Relaxed structures from a DFT study of interstitial O at the I1 stacking fault on (0001) in Ru (P63/mmc)

They can include metastable forms and reference structures, such as a clean host or a free molecule. Learned potentials proposed many of the starting structures, and made any amorphous part.

A guest at one site (ORu132), relaxed in r2SCAN with forces of up to 0.15 eV/Å left:
133
Lattice="8.1128 -4.6839 0 0 9.3679 0 -1.3521 0.7807 23.4827" pbc="T T T"
Ru 6.767 -3.908 2.096
Ru 2.711 -1.565 2.097
Ru 5.415 -1.565 2.098
Ru 1.358 0.776 2.101
Ru 4.063 0.777 2.097
Ru 6.767 0.777 2.098
Ru 0.006 3.119 2.1
Ru 2.711 3.119 2.101
Ru 5.415 3.119 2.097
Ru 1.36 5.461 2.096
Ru 4.063 5.462 2.098
Ru 0.006 7.802 2.098
Ru 4.061 -2.345 4.236
Ru 6.76 -2.347 4.231
Ru 2.715 -0.009 4.232
Ru 5.414 -0.003 4.231
Ru 1.358 2.339 4.225
Ru 4.07 2.338 4.232
Ru 6.766 2.339 4.236
Ru 0.004 4.688 4.231
Ru 2.71 4.687 4.23
Ru 5.414 4.68 4.233
Ru 1.358 7.024 4.233
Ru 0 9.361 4.23
Ru 1.356 0.739 6.325
Ru -0.027 3.139 6.323
Ru 2.743 3.14 6.325
Ru 5.411 -1.561 6.371
Ru 4.066 0.775 6.36
Ru 6.762 0.778 6.371
Ru 5.417 3.123 6.372
Ru 1.358 5.468 6.36
Ru 4.066 5.464 6.37
Ru 6.76 5.458 6.36
Ru 0.005 7.799 6.37
Ru 2.708 7.8 6.372
Ru 1.356 2.34 8.236
Ru 4.06 -2.344 8.493
Ru 6.758 -2.337 8.472
Ru 2.705 -0.011 8.475
Ru 5.406 0.002 8.477
Ru 4.067 2.347 8.475
Ru 6.764 2.34 8.493
Ru -0.006 4.684 8.472
Ru 2.72 4.685 8.471
Ru 5.422 4.686 8.478
Ru 1.357 7.013 8.478
Ru 0.007 9.354 8.471
O 1.358 2.339 10.155
Ru 1.355 5.468 10.65
Ru 6.759 5.46 10.65
Ru 5.395 -1.515 10.665
Ru 4.061 0.778 10.654
Ru 6.714 0.77 10.665
Ru 5.423 3.164 10.662
Ru 4.101 5.46 10.663
Ru 0.026 7.771 10.663
Ru 2.676 7.773 10.662
Ru 1.348 0.513 10.753
Ru -0.223 3.251 10.751
Ru 2.934 3.26 10.753
Ru 5.409 -3.114 12.844
Ru 4.044 -0.778 12.845
Ru -0.011 1.559 12.848
Ru 2.707 1.56 12.847
Ru 5.399 1.571 12.845
Ru 1.349 3.914 12.848
Ru 6.765 3.906 12.844
Ru -0.007 6.241 12.844
Ru 2.704 6.24 12.844
Ru 6.73 -0.763 12.86
Ru 4.078 3.922 12.865
Ru 1.346 8.559 12.865
Ru 6.759 -3.899 14.94
Ru 4.048 0.785 14.941
Ru 1.347 5.464 14.94
Ru 5.398 -1.561 14.957
Ru 1.347 0.783 14.955
Ru 6.755 0.79 14.957
Ru -0.01 3.128 14.956
Ru 2.699 3.126 14.955
Ru 5.409 3.125 14.959
Ru 4.053 5.475 14.959
Ru -0.011 7.805 14.959
Ru 2.703 7.805 14.959
Ru 5.404 -3.12 17.081
Ru 4.052 -0.775 17.083
Ru 6.754 -0.777 17.076
Ru -0.007 1.564 17.077
Ru 2.699 1.565 17.078
Ru 5.401 1.562 17.083
Ru 1.346 3.908 17.077
Ru 4.05 3.909 17.077
Ru 6.755 3.91 17.084
Ru -0.005 6.248 17.081
Ru 2.696 6.247 17.084
Ru 1.344 8.59 17.077
Ru 6.755 -3.899 19.21
Ru 2.697 -1.557 19.212
Ru 5.403 -1.557 19.214
Ru 1.345 0.785 19.211
Ru 4.048 0.785 19.209
Ru 6.754 0.783 19.214
Ru -0.006 3.126 19.21
Ru 2.697 3.127 19.211
Ru 5.401 3.127 19.212
Ru 1.345 5.468 19.21
Ru 4.05 5.467 19.213
Ru -0.005 7.811 19.213
Ru 5.407 -3.122 21.336
Ru 1.349 -0.778 21.332
Ru 4.055 -0.778 21.336
Ru 6.759 -0.78 21.332
Ru -0.002 1.561 21.337
Ru 2.703 1.562 21.337
Ru 5.406 1.562 21.336
Ru 1.351 3.905 21.337
Ru 4.052 3.905 21.332
Ru 6.759 3.906 21.335
Ru -0.002 6.247 21.336
Ru 2.701 6.246 21.335
Ru 2.705 -1.562 23.457
Ru 5.412 -1.562 23.459
Ru -1.349 0.779 23.457
Ru 1.354 0.779 23.46
Ru 4.059 0.779 23.457
Ru 0.002 3.122 23.452
Ru 2.707 3.122 23.46
Ru 5.41 3.123 23.457
Ru -1.35 5.462 23.459
Ru 1.355 5.463 23.457
Ru 4.058 5.462 23.458
Ru 0.003 7.807 23.458

A guest at one site (ORu132), relaxed in r2SCAN:
133
Lattice="8.1128 -4.6839 0 0 9.3679 0 -1.3521 0.7807 23.4827" pbc="T T T"
Ru 6.767 -3.907 2.1
Ru 2.711 -1.565 2.101
Ru 5.415 -1.565 2.101
Ru 1.359 0.776 2.105
Ru 4.063 0.777 2.099
Ru 6.767 0.777 2.101
Ru 0.007 3.119 2.106
Ru 2.712 3.119 2.105
Ru 5.415 3.119 2.101
Ru 1.359 5.461 2.1
Ru 4.062 5.461 2.101
Ru 0.007 7.804 2.101
Ru 4.062 -2.344 4.233
Ru 6.766 -2.343 4.234
Ru 2.708 -0.004 4.236
Ru 5.414 -0.003 4.232
Ru 1.357 2.339 4.224
Ru 4.062 2.341 4.236
Ru 6.765 2.338 4.233
Ru 0.003 4.68 4.234
Ru 2.712 4.682 4.236
Ru 5.412 4.679 4.231
Ru 1.359 7.026 4.231
Ru 0.005 9.362 4.236
Ru 6.766 -3.906 6.346
Ru 4.062 0.778 6.35
Ru 1.357 5.462 6.346
Ru 5.411 -1.565 6.365
Ru 1.358 0.777 6.363
Ru 6.765 0.781 6.365
Ru 0.003 3.121 6.365
Ru 2.711 3.12 6.363
Ru 5.415 3.12 6.366
Ru 4.063 5.465 6.365
Ru 0.003 7.801 6.365
Ru 2.71 7.802 6.366
Ru 1.355 2.341 8.449
Ru 4.059 -2.343 8.469
Ru 6.751 -2.347 8.473
Ru 2.715 -0.013 8.472
Ru 5.409 0 8.461
Ru 4.073 2.34 8.472
Ru 6.763 2.341 8.469
Ru 0 4.695 8.473
Ru 2.715 4.694 8.471
Ru 5.418 4.685 8.461
Ru 1.356 7.018 8.461
Ru -0.004 9.354 8.471
Ru 1.347 0.616 10.555
Ru 4.091 0.761 10.625
Ru -0.142 3.205 10.55
Ru 2.845 3.21 10.555
Ru 6.73 5.439 10.626
Ru 1.36 5.504 10.626
Ru 5.423 -1.541 10.661
Ru 6.751 0.758 10.661
Ru 5.394 3.138 10.661
Ru 4.063 5.446 10.66
Ru 0.019 7.811 10.66
Ru 2.684 7.812 10.661
O 1.348 2.344 11.547
Ru 5.413 -3.121 12.832
Ru 4.05 -0.769 12.833
Ru 6.743 -0.77 12.844
Ru 5.395 1.561 12.833
Ru 4.067 3.915 12.846
Ru 6.759 3.912 12.832
Ru 0.001 6.241 12.832
Ru 2.696 6.242 12.832
Ru 1.347 8.573 12.846
Ru -0.088 1.508 12.895
Ru 2.784 1.515 12.898
Ru 1.354 4.007 12.895
Ru 5.401 -1.559 14.95
Ru 6.755 0.786 14.95
Ru 5.407 3.126 14.95
Ru 2.7 7.807 14.95
Ru 1.348 0.777 14.967
Ru 4.066 0.776 14.969
Ru -0.012 3.129 14.963
Ru 2.705 3.129 14.967
Ru 1.346 5.483 14.967
Ru 4.053 5.47 14.95
Ru 6.741 5.461 14.967
Ru -0.006 7.807 14.95
Ru 5.401 -3.119 17.08
Ru 4.052 -0.78 17.081
Ru 6.753 -0.776 17.083
Ru -0.01 1.563 17.079
Ru 2.703 1.562 17.079
Ru 5.406 1.565 17.081
Ru 1.346 3.911 17.079
Ru 4.054 3.908 17.082
Ru 6.756 3.905 17.08
Ru 2.701 6.249 17.08
Ru -0.007 6.25 17.08
Ru 1.347 8.587 17.082
Ru 6.755 -3.9 19.216
Ru 2.697 -1.557 19.215
Ru 5.402 -1.557 19.215
Ru 1.346 0.785 19.209
Ru 4.049 0.785 19.215
Ru 6.754 0.785 19.215
Ru -0.004 3.125 19.209
Ru 2.697 3.126 19.209
Ru 5.402 3.127 19.215
Ru 1.346 5.468 19.216
Ru 4.05 5.468 19.214
Ru -0.006 7.81 19.214
Ru 5.407 -3.122 21.337
Ru 1.349 -0.779 21.339
Ru 4.056 -0.779 21.339
Ru 6.759 -0.78 21.336
Ru -0.001 1.562 21.336
Ru 2.702 1.563 21.338
Ru 5.407 1.561 21.339
Ru 1.351 3.904 21.336
Ru 4.053 3.905 21.339
Ru 6.76 3.905 21.339
Ru -0.001 6.246 21.337
Ru 2.703 6.245 21.339
Ru 2.706 -1.562 23.457
Ru 5.412 -1.562 23.462
Ru -1.348 0.779 23.463
Ru 1.352 0.78 23.462
Ru 4.06 0.779 23.461
Ru 0.001 3.122 23.456
Ru 2.705 3.123 23.462
Ru 5.41 3.122 23.457
Ru -1.35 5.463 23.462
Ru 1.355 5.462 23.463
Ru 4.059 5.464 23.46
Ru 0.002 7.805 23.46

A guest at one site (ORu132), relaxed in r2SCAN:
133
Lattice="8.1128 -4.6839 0 0 9.3679 0 -1.3521 0.7807 23.4827" pbc="T T T"
Ru 2.712 -1.564 2.09
Ru 5.415 -1.565 2.085
Ru 1.359 0.776 2.087
Ru 4.063 0.775 2.09
Ru 6.768 0.777 2.088
Ru 0.01 3.12 2.09
Ru 2.71 3.119 2.09
Ru 5.417 3.12 2.085
Ru 1.359 5.459 2.085
Ru 4.063 5.46 2.088
Ru 6.768 5.458 2.09
Ru 0.006 7.803 2.09
Ru 6.764 -2.344 4.207
Ru 2.717 -0.007 4.225
Ru 5.419 -0.003 4.22
Ru 1.359 2.346 4.223
Ru 4.065 2.339 4.208
Ru 6.764 2.334 4.22
Ru 0.004 4.684 4.22
Ru 2.713 4.685 4.22
Ru 5.41 4.68 4.22
Ru 1.359 7.019 4.208
Ru 4.064 7.019 4.22
Ru 0 9.36 4.223
Ru 5.419 -1.568 6.343
Ru 1.358 0.777 6.317
Ru 4.085 0.786 6.336
Ru -0.012 3.135 6.334
Ru 2.73 3.135 6.334
Ru 5.409 3.117 6.343
Ru 1.357 5.467 6.343
Ru 6.744 5.469 6.334
Ru 0.002 7.778 6.334
Ru 2.714 7.779 6.336
Ru 6.766 0.777 6.362
Ru 4.062 5.461 6.362
Ru 2.853 -0.086 8.373
Ru 1.358 2.513 8.37
Ru -0.145 9.277 8.37
Ru 4.066 -2.344 8.479
Ru 6.765 -2.344 8.471
Ru 5.415 -0.007 8.479
Ru 4.064 2.341 8.47
Ru 6.757 2.338 8.479
Ru 0.007 4.686 8.479
Ru 2.706 4.689 8.479
Ru 5.41 4.677 8.479
Ru 1.357 7.02 8.47
O 1.351 0.781 9.18
Ru 5.414 -1.565 10.655
Ru 4.087 0.796 10.682
Ru 6.758 0.78 10.653
Ru -0.025 3.14 10.681
Ru 2.731 3.144 10.684
Ru 5.401 3.117 10.655
Ru 1.353 5.474 10.655
Ru 4.056 5.467 10.653
Ru 6.733 5.478 10.681
Ru -0.005 7.773 10.684
Ru 2.706 7.772 10.682
Ru 1.35 0.782 11.053
Ru 5.403 -3.115 12.837
Ru 4.057 -0.781 12.839
Ru 6.752 -0.78 12.837
Ru 5.404 1.568 12.838
Ru 1.348 3.915 12.84
Ru 4.056 3.905 12.837
Ru 6.749 3.901 12.84
Ru -0.002 6.244 12.837
Ru 2.696 6.245 12.838
Ru -0.053 1.592 12.899
Ru 2.749 1.593 12.898
Ru 1.347 8.532 12.898
Ru 6.754 0.784 14.944
Ru 4.05 5.468 14.944
Ru 2.707 -1.562 14.961
Ru 5.403 -1.558 14.951
Ru 1.345 0.785 14.976
Ru 4.059 0.778 14.961
Ru -0.005 3.139 14.96
Ru 2.697 3.137 14.96
Ru 5.402 3.127 14.952
Ru 1.345 5.468 14.952
Ru 6.744 5.461 14.96
Ru -0.016 7.805 14.96
Ru 4.052 -0.778 17.086
Ru 6.753 -0.775 17.079
Ru -0.01 1.567 17.079
Ru 2.701 1.569 17.08
Ru 5.405 1.565 17.081
Ru 1.345 3.91 17.085
Ru 4.05 3.91 17.081
Ru 6.751 3.906 17.085
Ru -0.009 6.247 17.081
Ru 2.7 6.247 17.081
Ru 5.399 6.249 17.079
Ru 1.344 8.586 17.08
Ru 6.753 -3.899 19.208
Ru 2.696 -1.557 19.208
Ru 5.403 -1.558 19.211
Ru 1.344 0.785 19.209
Ru 4.049 0.785 19.208
Ru 6.754 0.784 19.211
Ru -0.007 3.127 19.208
Ru 2.697 3.127 19.208
Ru 5.4 3.126 19.213
Ru 1.345 5.47 19.213
Ru 4.05 5.469 19.211
Ru -0.008 7.81 19.208
Ru 5.408 -3.122 21.332
Ru 1.349 -0.778 21.33
Ru 4.055 -0.78 21.331
Ru 6.759 -0.78 21.332
Ru -0.001 1.562 21.325
Ru 2.7 1.563 21.33
Ru 5.405 1.563 21.331
Ru 1.35 3.903 21.331
Ru 4.053 3.904 21.331
Ru 6.759 3.905 21.331
Ru -0.003 6.247 21.331
Ru 2.701 6.247 21.331
Ru 2.705 -1.562 23.449
Ru 4.057 0.78 23.449
Ru 5.41 3.122 23.449
Ru -1.349 5.462 23.448
Ru 1.353 5.463 23.449
Ru 4.06 5.463 23.448
Ru 5.411 -1.563 23.451
Ru -1.349 0.779 23.451
Ru 1.352 0.781 23.456
Ru 0.003 3.12 23.451
Ru 2.706 3.121 23.451
Ru 0.002 7.805 23.451

A guest at one site (ORu132), relaxed in r2SCAN:
133
Lattice="8.1128 -4.6839 0 0 9.3679 0 -1.3521 0.7807 23.4827" pbc="T T T"
Ru 1.359 0.71 2.018
Ru -0.05 3.152 2.018
Ru 2.769 3.152 2.018
Ru 5.414 -1.558 2.092
Ru 4.071 0.772 2.092
Ru 6.761 0.775 2.092
Ru 5.418 3.125 2.092
Ru 1.359 5.47 2.091
Ru 4.071 5.46 2.092
Ru 6.759 5.456 2.091
Ru 0.012 7.796 2.092
Ru 2.707 7.797 2.092
Ru 1.359 2.338 3.853
Ru 4.062 -2.346 4.247
Ru 6.761 -2.337 4.219
Ru 2.705 -0.013 4.22
Ru 5.409 0 4.244
Ru 4.068 2.348 4.22
Ru 6.766 2.339 4.247
Ru -0.004 4.682 4.219
Ru 2.721 4.683 4.219
Ru 5.418 4.684 4.244
Ru 1.357 7.018 4.244
Ru 0.009 9.354 4.219
O 1.36 2.338 5.726
Ru 6.768 -3.905 6.388
Ru 5.409 -1.562 6.384
Ru 4.059 0.779 6.388
Ru 6.762 0.781 6.384
Ru 5.421 3.121 6.385
Ru 1.357 5.459 6.388
Ru 4.068 5.467 6.386
Ru 0.004 7.795 6.386
Ru 2.711 7.797 6.385
Ru 1.357 0.601 6.515
Ru -0.145 3.206 6.513
Ru 2.862 3.208 6.515
Ru 6.734 -2.359 8.531
Ru 4.061 -2.343 8.503
Ru 2.735 -0.022 8.531
Ru 5.408 0 8.518
Ru 1.356 2.34 8.546
Ru 4.091 2.327 8.531
Ru 6.764 2.339 8.503
Ru 0.002 4.715 8.531
Ru 2.711 4.715 8.531
Ru 5.418 4.683 8.518
Ru 1.357 7.018 8.518
Ru -0.024 9.347 8.531
Ru 5.404 -1.562 10.681
Ru 1.354 0.783 10.675
Ru 4.056 0.781 10.696
Ru 6.759 0.785 10.681
Ru 0 3.123 10.676
Ru 2.703 3.119 10.675
Ru 5.411 3.127 10.681
Ru 1.349 5.468 10.693
Ru 4.063 5.469 10.679
Ru 6.756 5.465 10.693
Ru -0.001 7.798 10.679
Ru 2.701 7.802 10.681
Ru 5.403 -3.12 12.845
Ru 4.051 -0.778 12.846
Ru 6.755 -0.777 12.844
Ru -0.005 1.563 12.841
Ru 2.7 1.564 12.842
Ru 5.404 1.565 12.846
Ru 1.348 3.906 12.841
Ru 4.052 3.908 12.846
Ru 6.756 3.906 12.846
Ru -0.005 6.249 12.845
Ru 2.7 6.248 12.846
Ru 1.346 8.589 12.846
Ru 6.756 -3.897 14.944
Ru 2.697 -1.558 14.942
Ru 5.403 -1.557 14.942
Ru 1.345 0.786 14.941
Ru 4.049 0.785 14.943
Ru 6.754 0.783 14.942
Ru -0.005 3.126 14.938
Ru 2.696 3.126 14.941
Ru 5.402 3.127 14.942
Ru 1.344 5.466 14.944
Ru 4.05 5.468 14.943
Ru -0.006 7.81 14.943
Ru 5.402 -3.119 17.066
Ru 1.345 -0.776 17.065
Ru 4.051 -0.777 17.064
Ru 6.755 -0.777 17.069
Ru -0.006 1.565 17.069
Ru 2.698 1.565 17.067
Ru 5.403 1.564 17.064
Ru 1.346 3.907 17.069
Ru 4.049 3.907 17.065
Ru 6.753 3.907 17.064
Ru -0.006 6.25 17.066
Ru 2.698 6.25 17.064
Ru 6.753 -3.9 19.197
Ru 2.698 -1.558 19.196
Ru 5.401 -1.557 19.197
Ru 1.345 0.784 19.196
Ru 4.049 0.785 19.194
Ru 6.753 0.785 19.197
Ru -0.006 3.126 19.191
Ru 2.697 3.127 19.196
Ru 5.402 3.127 19.196
Ru 1.345 5.469 19.197
Ru 4.048 5.468 19.193
Ru -0.007 7.812 19.193
Ru 4.052 -0.779 21.315
Ru 6.758 -0.779 21.318
Ru -0.002 1.56 21.318
Ru 2.703 1.562 21.31
Ru 5.405 1.564 21.315
Ru 1.352 3.906 21.318
Ru 4.056 3.905 21.315
Ru 6.757 3.903 21.316
Ru -0.001 6.248 21.31
Ru 2.703 6.248 21.316
Ru 5.406 6.245 21.31
Ru 1.351 8.587 21.315
Ru 2.707 -1.562 23.444
Ru 5.399 -1.57 23.432
Ru 1.366 0.772 23.433
Ru 4.059 0.779 23.44
Ru 0.002 3.122 23.429
Ru 2.719 3.115 23.433
Ru 5.41 3.121 23.444
Ru -1.35 5.477 23.432
Ru 1.354 5.477 23.434
Ru 4.059 5.463 23.44
Ru 6.751 5.457 23.434
Ru 0.003 7.805 23.44

A guest at one site (ORu132), relaxed in r2SCAN:
133
Lattice="8.1128 -4.6839 0 0 9.3679 0 -1.3521 0.7807 23.4827" pbc="T T T"
Ru 6.757 -2.34 0.012
Ru 2.707 -0.001 0.037
Ru 5.44 -0.012 0.021
Ru 6.771 2.344 0.012
Ru 1.352 2.371 0.023
Ru 4.063 2.373 0.022
Ru 2.707 4.675 0.012
Ru 8.088 4.67 0.023
Ru 1.329 7.006 0.022
Ru 4.083 7.006 0.021
Ru 5.418 -1.567 2.142
Ru 1.354 0.78 2.126
Ru 4.069 0.78 2.125
Ru 6.773 0.777 2.134
Ru 0.005 3.123 2.133
Ru 2.711 3.121 2.143
Ru 5.419 3.123 2.133
Ru 1.357 5.456 2.133
Ru 4.066 5.456 2.134
Ru 6.763 5.461 2.133
Ru 0.006 7.802 2.143
Ru 2.712 7.796 2.125
Ru 6.768 -2.346 4.269
Ru 0.007 -0.001 4.264
Ru 2.71 -0.003 4.269
Ru 5.414 -0.001 4.263
Ru 1.357 2.337 4.264
Ru 4.064 2.338 4.263
Ru 6.766 2.337 4.268
Ru 0.006 4.68 4.263
Ru 2.711 4.682 4.268
Ru 5.415 4.681 4.263
Ru 1.36 7.022 4.263
Ru 4.06 7.022 4.263
Ru 6.767 -3.905 6.39
Ru 2.71 -1.564 6.388
Ru 5.415 -1.565 6.387
Ru 1.359 0.777 6.387
Ru 4.062 0.778 6.388
Ru 6.766 0.778 6.391
Ru 0.005 3.118 6.39
Ru 2.71 3.119 6.387
Ru 5.415 3.119 6.389
Ru 1.358 5.462 6.389
Ru 4.062 5.462 6.391
Ru 0.006 7.803 6.387
Ru 4.061 -2.343 8.485
Ru 6.765 -2.344 8.489
Ru 0.007 -0.003 8.485
Ru 2.706 -0.001 8.488
Ru 5.412 -0.003 8.485
Ru 1.358 2.338 8.485
Ru 4.061 2.341 8.485
Ru 6.766 2.341 8.487
Ru 0.005 4.681 8.487
Ru 2.708 4.68 8.487
Ru 5.414 4.682 8.487
Ru 1.356 7.023 8.485
Ru 6.763 -3.903 10.647
Ru 5.406 -1.559 10.645
Ru 1.354 0.78 10.645
Ru 4.058 0.783 10.648
Ru 6.76 0.781 10.649
Ru 0.001 3.121 10.647
Ru 2.705 3.123 10.646
Ru 5.408 3.121 10.645
Ru 1.354 5.466 10.645
Ru 4.056 5.465 10.649
Ru 0 7.807 10.646
Ru 2.703 7.804 10.648
Ru 5.403 -3.12 12.807
Ru 4.053 -0.779 12.803
Ru 6.755 -0.777 12.807
Ru -0.006 1.565 12.813
Ru 2.703 1.566 12.812
Ru 5.405 1.564 12.807
Ru 1.349 3.907 12.803
Ru 4.053 3.908 12.807
Ru 6.756 3.904 12.803
Ru -0.006 6.247 12.807
Ru 2.7 6.247 12.807
Ru 1.348 8.586 12.812
Ru 5.401 -1.557 14.91
Ru 1.346 0.784 14.901
Ru 4.065 0.778 14.905
Ru 6.754 0.784 14.915
Ru -0.006 3.142 14.904
Ru 2.7 3.141 14.904
Ru 5.404 3.126 14.911
Ru 1.347 5.467 14.911
Ru 4.05 5.469 14.915
Ru 6.741 5.461 14.904
Ru -0.018 7.802 14.904
Ru 2.711 7.801 14.905
Ru 5.401 -3.113 17.048
Ru 4.059 -0.782 17.048
Ru 6.749 -0.779 17.048
Ru -0.063 1.598 16.973
Ru 2.755 1.598 16.974
Ru 5.405 1.572 17.05
Ru 1.347 3.916 17.047
Ru 4.058 3.906 17.049
Ru 6.747 3.901 17.047
Ru -0.001 6.244 17.049
Ru 2.694 6.244 17.05
Ru 1.346 8.526 16.974
Ru 1.345 0.785 18.815
Ru 6.748 -3.89 19.177
Ru 5.397 -1.555 19.201
Ru 4.054 0.793 19.178
Ru 6.753 0.786 19.204
Ru -0.017 3.127 19.177
Ru 2.708 3.129 19.178
Ru 5.406 3.13 19.2
Ru 1.345 5.463 19.2
Ru 4.049 5.469 19.204
Ru -0.003 7.8 19.178
Ru 2.692 7.802 19.178
O 1.351 0.782 20.69
Ru 5.401 -3.117 21.337
Ru 4.054 -0.779 21.34
Ru 6.752 -0.777 21.337
Ru 5.413 1.568 21.338
Ru 1.351 3.905 21.339
Ru 4.064 3.908 21.338
Ru 6.759 3.904 21.339
Ru 0 6.237 21.338
Ru 2.701 6.238 21.338
Ru -0.157 1.652 21.468
Ru 2.858 1.653 21.467
Ru 1.35 8.409 21.467
Ru -1.349 5.463 23.478
Ru 4.059 5.463 23.478

A guest at one site (ORu132), relaxed in r2SCAN:
133
Lattice="8.1128 -4.6839 0 0 9.3679 0 -1.3521 0.7807 23.4827" pbc="T T T"
Ru 2.706 -0.157 0.035
Ru 5.439 -0.018 0.009
Ru 1.221 2.417 0.036
Ru 4.193 2.419 0.035
Ru 2.708 4.716 0.008
Ru 8.087 4.665 0.008
Ru 5.418 -1.567 2.127
Ru 1.353 0.773 2.126
Ru 4.069 0.773 2.125
Ru 6.77 0.775 2.127
Ru -0.006 3.126 2.143
Ru 2.712 3.125 2.126
Ru 5.43 3.127 2.142
Ru 1.359 5.463 2.126
Ru 4.065 5.462 2.127
Ru 6.765 5.459 2.126
Ru 0.006 7.8 2.127
Ru 2.711 7.786 2.142
Ru 4.066 -2.346 4.264
Ru 6.765 -2.348 4.265
Ru 0.006 -0.003 4.258
Ru 2.711 -0.004 4.254
Ru 5.414 -0.003 4.258
Ru 1.357 2.339 4.255
Ru 4.063 2.338 4.254
Ru 6.769 2.336 4.264
Ru 0.008 4.683 4.265
Ru 2.71 4.68 4.258
Ru 5.414 4.683 4.264
Ru 1.355 7.022 4.264
Ru 6.769 -3.908 6.39
Ru 2.709 -1.563 6.391
Ru 5.415 -1.563 6.392
Ru 1.36 0.778 6.386
Ru 4.061 0.778 6.387
Ru 6.765 0.776 6.392
Ru 0.007 3.119 6.392
Ru 2.71 3.117 6.386
Ru 5.412 3.119 6.391
Ru 1.36 5.46 6.39
Ru 4.06 5.46 6.391
Ru 0.005 7.805 6.391
Ru 6.765 -2.345 8.492
Ru 0.004 -0.002 8.492
Ru 2.71 -0.003 8.491
Ru 5.412 -0.002 8.491
Ru 1.357 2.339 8.49
Ru 4.061 2.338 8.491
Ru 6.765 2.34 8.492
Ru 0.005 4.682 8.492
Ru 2.708 4.681 8.492
Ru 5.415 4.682 8.491
Ru 1.357 7.021 8.491
Ru 4.06 7.023 8.492
Ru 6.766 -3.905 10.657
Ru 2.7 -1.558 10.655
Ru 5.411 -1.557 10.656
Ru 1.35 0.777 10.656
Ru 4.058 0.779 10.657
Ru 6.758 0.776 10.656
Ru -0.001 3.123 10.656
Ru 2.706 3.126 10.656
Ru 5.403 3.124 10.655
Ru 1.357 5.461 10.657
Ru 4.054 5.46 10.656
Ru 0.003 7.811 10.656
Ru 1.349 -0.778 12.821
Ru 4.052 -0.779 12.821
Ru 6.758 -0.779 12.821
Ru -0.005 1.564 12.821
Ru 2.699 1.564 12.822
Ru 5.405 1.564 12.821
Ru 1.347 3.906 12.821
Ru 4.053 3.905 12.821
Ru 6.755 3.905 12.821
Ru -0.003 6.248 12.821
Ru 2.7 6.249 12.821
Ru 5.404 6.246 12.821
Ru 6.757 -3.9 14.922
Ru 2.697 -1.557 14.922
Ru 5.404 -1.557 14.921
Ru 1.346 0.785 14.926
Ru 4.05 0.784 14.92
Ru 6.755 0.782 14.921
Ru -0.004 3.125 14.926
Ru 2.697 3.125 14.926
Ru 5.401 3.127 14.922
Ru 1.348 5.466 14.922
Ru 4.051 5.466 14.922
Ru -0.004 7.81 14.922
Ru 5.4 -3.117 17.048
Ru 4.049 -0.78 17.048
Ru 5.405 1.567 17.048
Ru 6.756 3.903 17.048
Ru -0.009 6.249 17.048
Ru 2.702 6.249 17.048
Ru 1.347 -0.777 17.055
Ru 6.756 -0.778 17.054
Ru -0.006 1.565 17.058
Ru 2.7 1.564 17.057
Ru 1.346 3.907 17.058
Ru 4.051 3.906 17.055
Ru 5.399 -1.557 19.185
Ru 1.345 0.778 19.187
Ru 4.063 0.777 19.17
Ru 6.752 0.786 19.185
Ru -0.012 3.13 19.188
Ru 2.703 3.13 19.187
Ru 5.404 3.127 19.187
Ru 1.346 5.485 19.17
Ru 4.051 5.47 19.185
Ru 6.74 5.46 19.17
Ru -0.008 7.808 19.185
Ru 2.698 7.808 19.187
Ru 4.06 -0.769 21.327
Ru 6.73 -0.763 21.304
Ru -0.136 1.484 21.278
Ru 2.835 1.486 21.277
Ru 5.401 1.552 21.327
Ru 4.083 3.922 21.304
Ru 6.753 3.912 21.327
Ru 1.351 4.06 21.278
Ru 0.008 6.246 21.328
Ru 2.692 6.248 21.327
Ru 5.411 6.238 21.328
Ru 1.349 8.555 21.304
O 1.352 2.342 22.398
Ru 5.417 -1.553 23.468
Ru 6.757 0.769 23.468
Ru 5.406 3.13 23.467
Ru 4.065 5.455 23.468
Ru 0.012 7.804 23.468
Ru 2.697 7.805 23.467
